Relaxed structures from a DFT study of these cases:
- bis(ethylbenzene)molybdenum adsorbed on amorphous TiO2 with 4.1 OH per nm²
- the reaction O-H* + Mo(PhEt)2 → O-Mo(PhEt)(PhEt·H)* (Mo(PhEt)2 = bis(ethylbenzene)molybdenum) on amorphous TiO2 with 4.1 OH per nm²
- the reaction Mo(PhEt)2 → Mo(PhEt)* + PhEt (Mo(PhEt)2 = bis(ethylbenzene)molybdenum) on amorphous TiO2 with 4.1 OH per nm²

They can include metastable forms and reference structures, such as a clean host or a free molecule. Learned potentials proposed many of the starting structures, and made any amorphous part.

A slab (C16H26MoO75Ti36), relaxed in r2SCAN+rVV10 with the first 47 atoms held:
154
Lattice="13 0 0 -6.5 11.2583 0 0 0 35" pbc="T T F"
O 7.145 3.862 6
O -3.152 5.491 6.403
O 4.19 3.112 6.476
O 3.922 0.177 6.751
Ti 8.773 4.061 6.781
O -2.293 8.465 6.923
O 9.6 2.466 7.042
Ti 5.65 3.967 7.07
Ti -2.344 6.75 7.476
Ti 3.905 1.723 7.724
O 5.365 5.664 7.66
Ti -2.189 10.043 7.885
O -0.652 6.258 7.987
Ti 9.406 1.253 8.396
O 8.118 4.448 8.43
O 4.618 8.38 8.356
O 4.009 11.092 8.418
O 5.609 2.754 8.466
O 7.615 0.843 8.588
O 2.293 1.978 8.579
O -0.467 9.516 8.633
O -3.709 9.711 8.83
Ti 5.281 6.845 9.042
O 4.681 0.531 9.054
O -3.212 6.684 9.059
O 7.301 7.459 9.077
O 1.489 4.777 9.332
O 6.505 10.214 9.358
Ti 4.756 9.804 9.48
Ti 6.247 1.338 9.596
Ti 8.244 5.801 9.605
Ti 0.102 5.889 9.558
Ti -5.104 9.102 9.731
O 9.808 2.031 9.946
O 3.756 6.204 9.909
Ti 1.299 1.832 10.098
Ti 0.307 9.35 10.187
O 2.165 9.78 10.227
O -0.526 1.768 10.281
O 6.402 5.481 10.282
O 0.693 7.411 10.531
Ti 2.87 4.807 10.566
O -1.097 5.112 10.661
O 4.293 3.589 10.766
O 5.373 8.192 10.752
O -0.17 11.157 10.923
O 1.778 0.325 10.963
O 6.776 2.574 11.074
Ti 10.989 1.417 11.192
O 8.894 5.035 11.154
O 1.803 3.089 11.331
O -1.376 8.968 11.304
O 4.396 10.725 11.273
Ti 5.808 4.26 11.445
O -4.417 8.763 11.44
Ti -2.459 4.949 11.829
Ti 2.663 10.124 11.955
O 10.695 3.053 12.143
O 1.969 5.503 12.109
O 8.774 0.715 12.169
Ti 1.524 7.305 12.286
Ti -2.862 8.582 12.322
O 4.698 5.601 12.373
Ti 5.091 7.514 12.368
O 3.143 8.123 12.367
O 0.939 9.329 12.434
O -2.46 6.766 12.523
Ti -0.748 10.398 12.636
Ti 2.157 0.1 12.733
Ti 7.453 1.834 12.675
O -2.7 10.591 12.757
O 6.82 6.999 12.991
O 11.934 1.198 13.073
Ti 1.872 3.435 13.195
O 6.337 3.907 13.326
O 6.259 0.744 13.468
O 5.473 8.986 13.485
O 2.168 1.678 13.552
O -5.581 10.374 13.65
O -2.222 4.745 13.777
O 0.488 6.865 13.846
Ti -1.45 3.002 13.864
O 0.264 3.697 13.949
H 0.227 5.932 13.926
Ti 5.434 10.827 13.926
Ti 7.332 8.378 14.011
O 8.364 2.587 14.142
O -3.759 8.198 14.068
O -1.095 9.24 14.095
O 3.515 10.521 14.055
O 3.256 4.053 14.223
Ti 4.79 4.966 14.197
Ti -2.94 6.426 14.415
O 4.412 6.701 14.695
H 7.092 0.328 15.017
O 8.515 5.593 15.02
Ti 7.485 4.139 15.06
Ti -0.291 8.197 15.299
H 4.489 1.58 15.367
O 10.769 2.431 15.361
O 1.472 8.812 15.371
O -1.642 6.828 15.515
O 7.852 0.311 15.631
Ti 2.726 10.041 15.648
H -2.498 10.403 15.63
O 5.861 4.61 15.705
O 6.793 8.089 15.701
O 5.819 11.22 15.659
Ti 9.063 1.859 15.791
H -6.284 11.136 16.016
C 3.719 1.254 16.057
Ti 5.063 7.615 16.145
C -3.061 11.133 16.2
O 4.018 9.033 16.467
O 8.169 3.177 16.556
H 3.232 3.262 16.713
H 0.299 3.759 16.731
H 10.824 0.325 16.835
O 9.85 0.36 16.829
C 2.995 2.21 16.813
O -0.68 8.84 16.966
C -4.064 10.71 17.111
H -4.281 9.653 17.231
H -0.671 2.466 17.423
H 5.403 5.685 17.449
H -1.554 8.719 17.351
O 5.044 6.57 17.618
C 1.984 1.807 17.728
C -0.019 3.304 17.672
C 1.71 0.416 17.868
H 6.816 1.659 17.959
H 5.727 3.827 18.07
H -0.604 4.041 18.224
Mo 3.918 0.755 18.267
H 0.051 10.459 18.33
C 1.189 2.834 18.483
H 0.955 0.089 18.575
C 6.097 1.291 18.681
H 1.834 3.686 18.716
C -0.544 11.16 18.899
C 5.47 3.695 19.125
H 4.534 4.229 19.307
C 5.275 2.226 19.361
H 0.861 2.408 19.435
H 7.535 3.785 19.778
H 6.698 5.343 19.805
C -1.517 10.681 19.808
C 6.585 4.275 19.996
H -1.637 9.616 19.963
C 4.303 1.734 20.274
C 4.154 0.34 20.498
H 3.649 2.435 20.78
H 6.366 4.138 21.057
H -3.107 11.24 21.179

A slab (C16H26MoO75Ti36), relaxed in r2SCAN+rVV10 with the first 47 atoms held:
154
Lattice="13 0 0 -6.5 11.2583 0 0 0 35" pbc="T T F"
O 7.145 3.862 6
O -3.152 5.491 6.403
O 4.19 3.112 6.476
O 3.922 0.177 6.751
Ti 8.773 4.061 6.781
O -2.293 8.465 6.923
O 9.6 2.466 7.042
Ti 5.65 3.967 7.07
Ti -2.344 6.75 7.476
Ti 3.905 1.723 7.724
O 5.365 5.664 7.66
Ti -2.189 10.043 7.885
O -0.652 6.258 7.987
Ti 9.406 1.253 8.396
O 8.118 4.448 8.43
O 4.618 8.38 8.356
O 4.009 11.092 8.418
O 5.609 2.754 8.466
O 7.615 0.843 8.588
O 2.293 1.978 8.579
O -0.467 9.516 8.633
O -3.709 9.711 8.83
Ti 5.281 6.845 9.042
O 4.681 0.531 9.054
O -3.212 6.684 9.059
O 7.301 7.459 9.077
O 1.489 4.777 9.332
O 6.505 10.214 9.358
Ti 4.756 9.804 9.48
Ti 6.247 1.338 9.596
Ti 8.244 5.801 9.605
Ti 0.102 5.889 9.558
Ti -5.104 9.102 9.731
O 9.808 2.031 9.946
O 3.756 6.204 9.909
Ti 1.299 1.832 10.098
Ti 0.307 9.35 10.187
O 2.165 9.78 10.227
O -0.526 1.768 10.281
O 6.402 5.481 10.282
O 0.693 7.411 10.531
Ti 2.87 4.807 10.566
O -1.097 5.112 10.661
O 4.293 3.589 10.766
O 5.373 8.192 10.752
O -0.17 11.157 10.923
O 1.778 0.325 10.963
O 6.779 2.574 11.072
Ti 10.99 1.422 11.195
O 8.9 5.04 11.155
O 1.802 3.095 11.323
O -1.378 8.968 11.305
O 4.394 10.722 11.276
Ti 5.809 4.258 11.445
O -4.413 8.756 11.439
Ti -2.455 4.949 11.835
Ti 2.666 10.124 11.959
O 10.699 3.055 12.146
O 1.967 5.502 12.116
O 8.767 0.711 12.166
Ti 1.512 7.301 12.297
Ti -2.858 8.575 12.324
O 4.693 5.583 12.383
Ti 5.083 7.5 12.363
O 3.133 8.122 12.368
O 0.937 9.34 12.431
O -2.445 6.763 12.534
Ti -0.746 10.402 12.632
Ti 2.149 0.088 12.727
Ti 7.451 1.839 12.676
O -2.705 10.587 12.76
O 6.817 6.986 12.979
O 11.918 1.193 13.076
Ti 1.865 3.444 13.19
O 6.347 3.894 13.324
O 6.25 0.754 13.462
O 2.14 1.678 13.518
O 5.465 8.965 13.481
O -5.592 10.356 13.629
O -2.223 4.74 13.788
O 0.474 6.901 13.836
Ti -1.452 2.996 13.876
H 0.198 5.975 13.932
Ti 5.425 10.811 13.914
O 0.26 3.689 13.952
Ti 7.333 8.365 13.997
O 3.506 10.5 14.031
O 8.382 2.583 14.136
O -3.76 8.189 14.066
O -1.107 9.244 14.085
O 3.26 4.011 14.239
Ti 4.791 4.935 14.208
Ti -2.925 6.426 14.43
O 4.409 6.668 14.698
H 7.092 0.332 14.989
O 8.524 5.594 15.026
Ti 7.502 4.133 15.059
H 3.865 1.477 15.336
O 10.782 2.417 15.381
Ti -0.349 8.266 15.363
O 1.467 8.793 15.371
O -1.63 6.834 15.532
O 7.854 0.302 15.599
Ti 2.713 10.015 15.63
H -2.756 10.244 15.578
O 5.814 11.19 15.643
O 5.877 4.596 15.709
O 6.791 8.093 15.689
Ti 9.07 1.844 15.79
H -6.33 10.984 16.047
C 3.241 1.032 16.1
Ti 5.07 7.596 16.133
C -3.317 10.885 16.25
O 4.007 8.999 16.45
O 8.178 3.165 16.55
O 9.832 0.331 16.824
H 2.508 2.935 16.84
H 10.804 0.3 16.856
O -0.765 9.068 16.907
C 2.467 1.858 16.952
H -1.387 9.756 17.219
C -4.104 10.306 17.285
H 5.529 5.707 17.436
H -4.119 9.229 17.406
O 5.111 6.565 17.616
H 6.252 2.383 17.843
H 0.308 11.213 17.91
C 1.675 1.276 17.976
H 5.593 9.97 18.096
C -4.853 11.124 18.178
Mo 3.803 0.579 18.254
H 4.468 4.088 18.363
C 6.075 0.357 18.598
C 5.754 1.733 18.555
H 1.117 1.917 18.65
H 11.966 0.306 18.847
C 5.826 10.543 18.994
C -5.675 10.533 19.291
C 4.769 2.274 19.424
C 4.462 3.742 19.399
H -5.336 9.511 19.476
H -0.857 9.697 19.512
C -1.091 10.754 19.504
H 3.451 3.911 19.779
H 6.483 4.401 19.833
H 5.261 10.107 19.819
C 5.472 4.545 20.221
H 5.242 5.609 20.176
H -5.485 11.102 20.207
C 4.125 1.403 20.345
C 4.431 0.021 20.381
H 3.359 1.804 21
H -2.589 10.627 21.071
H 5.466 4.225 21.265

A slab (C16H26MoO75Ti36), relaxed in r2SCAN+rVV10 with the first 47 atoms held:
154
Lattice="13 0 0 -6.5 11.2583 0 0 0 35" pbc="T T F"
O 7.145 3.862 6
O -3.152 5.491 6.403
O 4.19 3.112 6.476
O 3.922 0.177 6.751
Ti 8.773 4.061 6.781
O -2.293 8.465 6.923
O 9.6 2.466 7.042
Ti 5.65 3.967 7.07
Ti -2.344 6.75 7.476
Ti 3.905 1.723 7.724
O 5.365 5.664 7.66
Ti -2.189 10.043 7.885
O -0.652 6.258 7.987
Ti 9.406 1.253 8.396
O 8.118 4.448 8.43
O 4.618 8.38 8.356
O 4.009 11.092 8.418
O 5.609 2.754 8.466
O 7.615 0.843 8.588
O 2.293 1.978 8.579
O -0.467 9.516 8.633
O -3.709 9.711 8.83
Ti 5.281 6.845 9.042
O 4.681 0.531 9.054
O -3.212 6.684 9.059
O 7.301 7.459 9.077
O 1.489 4.777 9.332
O 6.505 10.214 9.358
Ti 4.756 9.804 9.48
Ti 6.247 1.338 9.596
Ti 8.244 5.801 9.605
Ti 0.102 5.889 9.558
Ti -5.104 9.102 9.731
O 9.808 2.031 9.946
O 3.756 6.204 9.909
Ti 1.299 1.832 10.098
Ti 0.307 9.35 10.187
O 2.165 9.78 10.227
O -0.526 1.768 10.281
O 6.402 5.481 10.282
O 0.693 7.411 10.531
Ti 2.87 4.807 10.566
O -1.097 5.112 10.661
O 4.293 3.589 10.766
O 5.373 8.192 10.752
O -0.17 11.157 10.923
O 1.778 0.325 10.963
O 6.779 2.569 11.074
Ti 10.985 1.422 11.197
O 8.905 5.04 11.156
O 1.805 3.083 11.336
O -1.391 8.973 11.258
O 4.396 10.728 11.278
Ti 5.812 4.253 11.44
O -4.389 8.779 11.441
Ti -2.452 4.96 11.841
Ti 2.654 10.124 11.958
O 10.71 3.062 12.149
O 1.959 5.504 12.106
O 8.776 0.726 12.165
Ti 1.505 7.301 12.3
Ti -2.82 8.594 12.336
O 4.698 5.584 12.377
Ti 5.065 7.503 12.354
O 3.134 8.117 12.363
O 0.929 9.338 12.428
O -2.45 6.768 12.545
Ti -0.754 10.431 12.608
Ti 2.142 0.084 12.722
Ti 7.468 1.852 12.685
O -2.696 10.636 12.741
O 6.797 6.988 13.008
O 11.904 1.184 13.101
Ti 1.862 3.413 13.197
O 6.359 3.897 13.321
O 6.281 0.742 13.47
O 5.447 8.983 13.455
O 2.132 1.656 13.568
O -5.597 10.347 13.625
O -2.23 4.749 13.806
Ti -1.463 3.007 13.886
O 0.492 6.898 13.855
O -1.195 9.127 13.937
Ti 5.397 10.799 13.91
O 0.256 3.678 13.966
H 0.231 5.969 13.963
Ti 7.323 8.371 14.004
O 3.469 10.479 14.037
O 8.404 2.599 14.145
O -3.79 8.182 14.08
O 3.274 4.009 14.204
Ti 4.798 4.939 14.195
Ti -2.932 6.444 14.442
O 4.397 6.669 14.702
H 7.076 0.353 15.031
O 8.521 5.614 15.042
H 3.988 1.652 15.14
Ti 7.511 4.144 15.061
Ti -0.41 8.311 15.312
O 10.804 2.401 15.403
O 1.395 8.838 15.398
O 7.855 0.327 15.617
O -1.639 6.867 15.558
Ti 2.684 10.025 15.646
H -4.293 11.22 15.617
O 5.881 4.6 15.699
O 6.726 8.187 15.711
O 5.779 11.086 15.671
Ti 9.071 1.855 15.804
C 3.948 1.17 16.108
H 6.226 10.334 16.094
H 1.72 4.186 16.219
Ti 5.031 7.579 16.154
C 2.942 0.209 16.374
O 3.96 8.974 16.479
O 8.178 3.179 16.558
H 0.016 2.419 16.71
O 9.829 0.331 16.832
H 10.802 0.3 16.831
O -0.887 9.278 16.759
H 5.61 2.298 16.936
H -1.754 9.638 16.982
C 4.863 1.536 17.128
C 1.672 3.741 17.204
H 5.507 5.647 17.391
C 0.709 2.739 17.481
O 5.088 6.498 17.606
C -3.645 10.87 17.661
Mo 2.756 1.855 17.925
H -4.423 10.146 17.874
H 3.345 4.887 17.981
H 12.414 0.494 18.196
C 2.599 4.131 18.196
H 7.508 0.444 18.375
C 4.797 0.944 18.419
H 10.929 2.491 18.643
C -2.716 11.24 18.675
C 0.645 2.128 18.763
C -0.434 1.131 19.072
H 6.14 2.317 19.332
C 7.037 0.35 19.354
C 11.255 1.826 19.445
C 5.824 1.278 19.46
C 2.56 3.516 19.471
H 0.242 10.565 19.475
H 10.463 1.097 19.621
H -2.788 10.792 19.659
C 1.58 2.529 19.752
H -0.109 0.477 19.885
H 7.778 0.593 20.117
H 3.283 3.794 20.228
H 11.381 2.43 20.346
H 5.374 1.196 20.454
H 1.558 2.053 20.726

A slab (C16H26MoO75Ti36), relaxed in r2SCAN+rVV10 with the first 47 atoms held:
154
Lattice="13 0 0 -6.5 11.2583 0 0 0 35" pbc="T T F"
O 7.145 3.862 6
O -3.152 5.491 6.403
O 4.19 3.112 6.476
O 3.922 0.177 6.751
Ti 8.773 4.061 6.781
O -2.293 8.465 6.923
O 9.6 2.466 7.042
Ti 5.65 3.967 7.07
Ti -2.344 6.75 7.476
Ti 3.905 1.723 7.724
O 5.365 5.664 7.66
Ti -2.189 10.043 7.885
O -0.652 6.258 7.987
Ti 9.406 1.253 8.396
O 8.118 4.448 8.43
O 4.618 8.38 8.356
O 4.009 11.092 8.418
O 5.609 2.754 8.466
O 7.615 0.843 8.588
O 2.293 1.978 8.579
O -0.467 9.516 8.633
O -3.709 9.711 8.83
Ti 5.281 6.845 9.042
O 4.681 0.531 9.054
O -3.212 6.684 9.059
O 7.301 7.459 9.077
O 1.489 4.777 9.332
O 6.505 10.214 9.358
Ti 4.756 9.804 9.48
Ti 6.247 1.338 9.596
Ti 8.244 5.801 9.605
Ti 0.102 5.889 9.558
Ti -5.104 9.102 9.731
O 9.808 2.031 9.946
O 3.756 6.204 9.909
Ti 1.299 1.832 10.098
Ti 0.307 9.35 10.187
O 2.165 9.78 10.227
O -0.526 1.768 10.281
O 6.402 5.481 10.282
O 0.693 7.411 10.531
Ti 2.87 4.807 10.566
O -1.097 5.112 10.661
O 4.293 3.589 10.766
O 5.373 8.192 10.752
O -0.17 11.157 10.923
O 1.778 0.325 10.963
O 6.779 2.575 11.072
Ti 10.989 1.421 11.196
O 8.9 5.04 11.155
O 1.803 3.094 11.323
O -1.376 8.969 11.306
O 4.395 10.722 11.275
Ti 5.809 4.258 11.445
O -4.414 8.755 11.439
Ti -2.454 4.949 11.835
Ti 2.665 10.125 11.957
O 10.699 3.055 12.147
O 1.967 5.502 12.116
O 8.771 0.714 12.164
Ti 1.512 7.301 12.298
Ti -2.858 8.574 12.322
O 4.695 5.584 12.383
Ti 5.085 7.5 12.363
O 3.134 8.121 12.368
O 0.939 9.341 12.432
O -2.444 6.763 12.533
Ti -0.746 10.402 12.633
Ti 2.15 0.089 12.727
Ti 7.453 1.84 12.676
O -2.705 10.585 12.759
O 6.818 6.987 12.979
O 11.919 1.192 13.077
Ti 1.866 3.444 13.191
O 6.349 3.894 13.325
O 6.253 0.754 13.461
O 2.144 1.678 13.519
O 5.466 8.966 13.481
O -5.591 10.358 13.63
O -2.218 4.742 13.788
O 0.476 6.904 13.837
Ti -1.451 2.996 13.876
H 0.2 5.978 13.934
Ti 5.426 10.811 13.916
O 0.262 3.687 13.952
Ti 7.334 8.366 13.995
O 3.507 10.501 14.034
O 8.384 2.584 14.137
O -3.757 8.191 14.065
O -1.103 9.248 14.087
O 3.262 4.012 14.239
Ti 4.793 4.936 14.208
Ti -2.922 6.427 14.431
O 4.411 6.67 14.698
H 7.093 0.333 14.993
O 8.527 5.595 15.024
Ti 7.503 4.135 15.058
H 3.878 1.487 15.336
O 10.784 2.419 15.382
Ti -0.348 8.269 15.368
O 1.469 8.794 15.378
O -1.628 6.836 15.534
O 7.855 0.304 15.602
Ti 2.715 10.017 15.634
H -2.753 10.256 15.581
O 5.818 11.193 15.644
O 5.879 4.599 15.708
O 6.794 8.093 15.687
Ti 9.072 1.845 15.791
H -6.324 10.988 16.045
C 3.253 1.046 16.102
Ti 5.073 7.598 16.133
C -3.31 10.899 16.253
O 8.179 3.168 16.55
O 4.012 9.001 16.452
O 9.834 0.333 16.826
H 2.525 2.952 16.837
H 10.807 0.303 16.858
O -0.767 9.073 16.909
C 2.482 1.876 16.952
H -1.385 9.765 17.221
C -4.099 10.324 17.289
H 5.533 5.711 17.44
H -4.119 9.247 17.41
O 5.115 6.569 17.617
H 6.267 2.391 17.85
H 0.318 11.221 17.915
C 1.689 1.298 17.977
H 5.608 9.983 18.101
C -4.843 11.146 18.183
Mo 3.814 0.593 18.257
H 4.484 4.095 18.365
C 6.086 0.366 18.603
C 5.768 1.742 18.561
H 1.133 1.942 18.65
H 11.974 0.323 18.84
C 5.837 10.562 18.996
C -5.666 10.561 19.298
C 4.784 2.284 19.43
C 4.475 3.752 19.402
H -5.323 9.541 19.49
H -0.854 9.704 19.51
C -1.085 10.762 19.505
H 3.461 3.919 19.777
H 6.492 4.419 19.844
H 5.27 10.131 19.822
C 5.478 4.56 20.226
H 5.244 5.623 20.178
H -5.48 11.136 20.21
C 4.137 1.414 20.349
C 4.438 0.03 20.382
H 3.37 1.815 21.003
H -2.589 10.636 21.067
H 5.468 4.243 21.271

A slab (C16H26MoO75Ti36), relaxed in r2SCAN+rVV10 with the first 47 atoms held:
154
Lattice="13 0 0 -6.5 11.2583 0 0 0 35" pbc="T T F"
O 7.145 3.862 6
O -3.152 5.491 6.403
O 4.19 3.112 6.476
O 3.922 0.177 6.751
Ti 8.773 4.061 6.781
O -2.293 8.465 6.923
O 9.6 2.466 7.042
Ti 5.65 3.967 7.07
Ti -2.344 6.75 7.476
Ti 3.905 1.723 7.724
O 5.365 5.664 7.66
Ti -2.189 10.043 7.885
O -0.652 6.258 7.987
Ti 9.406 1.253 8.396
O 8.118 4.448 8.43
O 4.618 8.38 8.356
O 4.009 11.092 8.418
O 5.609 2.754 8.466
O 7.615 0.843 8.588
O 2.293 1.978 8.579
O -0.467 9.516 8.633
O -3.709 9.711 8.83
Ti 5.281 6.845 9.042
O 4.681 0.531 9.054
O -3.212 6.684 9.059
O 7.301 7.459 9.077
O 1.489 4.777 9.332
O 6.505 10.214 9.358
Ti 4.756 9.804 9.48
Ti 6.247 1.338 9.596
Ti 8.244 5.801 9.605
Ti 0.102 5.889 9.558
Ti -5.104 9.102 9.731
O 9.808 2.031 9.946
O 3.756 6.204 9.909
Ti 1.299 1.832 10.098
Ti 0.307 9.35 10.187
O 2.165 9.78 10.227
O -0.526 1.768 10.281
O 6.402 5.481 10.282
O 0.693 7.411 10.531
Ti 2.87 4.807 10.566
O -1.097 5.112 10.661
O 4.293 3.589 10.766
O 5.373 8.192 10.752
O -0.17 11.157 10.923
O 1.778 0.325 10.963
O 6.781 2.569 11.073
Ti 10.986 1.423 11.196
O 8.904 5.043 11.157
O 1.808 3.079 11.342
O -1.394 8.976 11.253
O 4.399 10.729 11.282
Ti 5.813 4.251 11.438
O -4.392 8.771 11.441
Ti -2.452 4.962 11.841
Ti 2.652 10.124 11.96
O 10.705 3.065 12.148
O 1.959 5.503 12.106
O 8.774 0.726 12.163
Ti 1.502 7.3 12.302
Ti 5.061 7.497 12.348
Ti -2.818 8.594 12.333
O 4.693 5.577 12.378
O 3.132 8.112 12.363
O 0.926 9.337 12.426
O -2.447 6.769 12.545
Ti -0.753 10.436 12.606
Ti 2.145 0.095 12.726
Ti 7.471 1.856 12.686
O -2.697 10.637 12.74
O 6.794 6.982 13
O 11.908 1.191 13.092
Ti 1.867 3.415 13.205
O 6.362 3.895 13.318
O 5.447 8.981 13.436
O 6.284 0.742 13.472
O 2.143 1.661 13.587
O -5.595 10.351 13.611
O -2.229 4.749 13.807
Ti -1.461 3.007 13.881
O 0.493 6.901 13.859
O -1.197 9.123 13.928
Ti 5.389 10.795 13.885
O 0.257 3.681 13.965
H 0.24 5.971 13.974
Ti 7.326 8.375 13.98
O 3.464 10.471 14.029
O 8.409 2.601 14.146
O -3.788 8.183 14.08
O 3.27 4.017 14.22
Ti 4.801 4.936 14.193
Ti -2.926 6.446 14.442
O 4.398 6.663 14.707
H 7.089 0.359 15.017
O 8.526 5.622 15.045
Ti 7.52 4.148 15.057
H 3.988 1.71 15.241
Ti -0.416 8.322 15.313
O 10.807 2.398 15.394
O 1.393 8.843 15.404
O 7.865 0.333 15.608
O -1.637 6.872 15.564
Ti 2.686 10.026 15.647
O 5.765 11.065 15.645
O 5.888 4.596 15.696
O 6.722 8.204 15.684
Ti 9.078 1.856 15.808
H 2.176 0.125 15.894
Ti 5.04 7.586 16.147
H 6.201 10.301 16.057
C 4.006 1.253 16.223
H 0.841 3.503 16.503
O 3.959 8.972 16.482
C 2.975 0.349 16.595
O 8.189 3.188 16.554
O -0.904 9.31 16.737
O 9.826 0.328 16.842
H 2.917 4.849 16.848
H 10.797 0.289 16.868
H 5.792 2.299 16.89
H -3.867 8.461 16.949
H -1.74 9.747 16.94
C 5.025 1.581 17.151
H -0.561 1.631 17.287
H 5.54 5.646 17.335
C 1.35 3.478 17.46
O 5.156 6.504 17.593
C 2.526 4.242 17.656
H -5.516 10.212 17.716
C -3.559 11.033 17.897
H -1.703 3.713 18.044
C -4.109 8.592 18.005
Mo 3.008 2.05 18.103
C -0.473 1.945 18.329
H 8.123 7.859 18.259
C -4.597 10.017 18.277
C 5.007 1.018 18.448
C 0.829 2.667 18.506
H 10.402 2.301 18.625
H -3.211 8.372 18.587
C 11.346 2.844 18.703
C 3.968 0.129 18.821
H -0.477 1.042 18.949
C 3.21 4.191 18.893
H 4.11 4.773 19.032
H 5.773 1.288 19.164
H -4.846 10.132 19.336
C 1.527 2.62 19.74
H -1.561 3.205 19.73
H -2.554 10.968 19.821
C 2.715 3.37 19.935
H 1.152 1.987 20.536
H 3.245 3.311 20.877

A slab (C16H26MoO75Ti36), relaxed in r2SCAN+rVV10 with the first 47 atoms held:
154
Lattice="13 0 0 -6.5 11.2583 0 0 0 35" pbc="T T F"
O 7.145 3.862 6
O -3.152 5.491 6.403
O 4.19 3.112 6.476
O 3.922 0.177 6.751
Ti 8.773 4.061 6.781
O -2.293 8.465 6.923
O 9.6 2.466 7.042
Ti 5.65 3.967 7.07
Ti -2.344 6.75 7.476
Ti 3.905 1.723 7.724
O 5.365 5.664 7.66
Ti -2.189 10.043 7.885
O -0.652 6.258 7.987
Ti 9.406 1.253 8.396
O 8.118 4.448 8.43
O 4.618 8.38 8.356
O 4.009 11.092 8.418
O 5.609 2.754 8.466
O 7.615 0.843 8.588
O 2.293 1.978 8.579
O -0.467 9.516 8.633
O -3.709 9.711 8.83
Ti 5.281 6.845 9.042
O 4.681 0.531 9.054
O -3.212 6.684 9.059
O 7.301 7.459 9.077
O 1.489 4.777 9.332
O 6.505 10.214 9.358
Ti 4.756 9.804 9.48
Ti 6.247 1.338 9.596
Ti 8.244 5.801 9.605
Ti 0.102 5.889 9.558
Ti -5.104 9.102 9.731
O 9.808 2.031 9.946
O 3.756 6.204 9.909
Ti 1.299 1.832 10.098
Ti 0.307 9.35 10.187
O 2.165 9.78 10.227
O -0.526 1.768 10.281
O 6.402 5.481 10.282
O 0.693 7.411 10.531
Ti 2.87 4.807 10.566
O -1.097 5.112 10.661
O 4.293 3.589 10.766
O 5.373 8.192 10.752
O -0.17 11.157 10.923
O 1.778 0.325 10.963
O 6.789 2.588 11.059
Ti 10.985 1.421 11.197
O 8.907 5.041 11.156
O 1.802 3.089 11.326
O 4.41 10.731 11.275
Ti 5.81 4.257 11.441
O -4.439 8.743 11.434
O -1.354 8.963 11.351
Ti -2.447 4.944 11.837
Ti 2.665 10.131 11.96
O 1.956 5.5 12.111
O 8.792 0.728 12.161
O 10.702 3.053 12.164
Ti 1.53 7.315 12.285
Ti -2.884 8.57 12.297
O 4.699 5.607 12.363
Ti 5.085 7.513 12.362
O 3.155 8.117 12.35
O 0.949 9.326 12.444
O -2.444 6.765 12.524
Ti 2.173 0.085 12.727
Ti 7.479 1.864 12.661
Ti -0.733 10.395 12.676
O -2.694 10.542 12.788
O 6.823 6.984 13.003
O 11.95 1.199 13.099
Ti 1.882 3.43 13.183
O 6.339 3.915 13.325
O 6.278 0.782 13.437
O 2.221 1.667 13.538
O 5.49 8.976 13.48
O -5.562 10.356 13.628
O -2.16 4.764 13.79
Ti -1.441 3.005 13.892
O 0.502 6.917 13.872
Ti 5.452 10.812 13.901
O 0.291 3.647 13.987
H 0.227 5.991 13.966
Ti 7.338 8.356 14.017
O 3.512 10.479 14.01
O 8.397 2.629 14.125
O -3.739 8.203 14.056
O 3.263 4.061 14.191
Ti 4.791 4.981 14.183
O -0.952 9.405 14.261
Ti -2.896 6.446 14.42
O 4.361 6.717 14.668
H 7.158 0.325 14.902
Ti 7.495 4.181 15.05
O 8.568 5.604 15.012
H 4.226 1.019 15.426
O 10.791 2.437 15.403
Ti -0.213 8.225 15.367
O 1.578 8.798 15.43
O 7.896 0.312 15.544
O -1.61 6.887 15.523
Ti 2.786 10.058 15.642
O 5.897 4.744 15.68
O 6.779 8.037 15.703
O 5.74 11.089 15.665
Ti 9.056 1.888 15.779
H 2.057 2.184 15.81
H 1.726 5.24 16.059
Ti 5.06 7.532 16.15
H 5.547 10.286 16.191
C 4.104 1.667 16.286
C 2.874 2.34 16.5
O 8.147 3.195 16.538
O 4.158 9.069 16.452
O 9.785 0.39 16.88
H 10.743 0.448 17.008
H 6.079 1.262 17.094
C 1.488 5.335 17.122
O -0.531 8.698 17.116
H -3.019 9.572 17.114
H -5.302 10.559 17.066
C 5.156 1.812 17.226
H 0.535 5.861 17.221
H 0.582 3.383 17.327
H 5.26 5.617 17.544
C 2.68 3.183 17.625
H 2.268 5.942 17.586
H -1.222 8.191 17.554
O 4.957 6.532 17.653
C 1.4 3.952 17.78
H -0.289 1.078 17.99
C -3.389 10.11 17.98
C -4.687 10.676 17.951
Mo 3.297 1.08 18.314
C 4.974 2.639 18.362
C 3.744 3.318 18.558
H 1.166 4.064 18.843
H 5.41 10.098 18.838
C 1.329 0.195 19.042
C -0.064 0.754 19.012
H 5.77 2.736 19.089
H -1.534 9.937 19.095
C -2.547 10.319 19.103
H 3.606 3.942 19.434
H 10.897 0.139 19.469
C 5.406 10.982 19.48
H -0.111 1.645 19.643
C 2.173 0.377 20.171
C -3.023 11.079 20.203
H 5.627 10.649 20.496
H 1.822 0.978 21.002
H -2.381 11.256 21.057
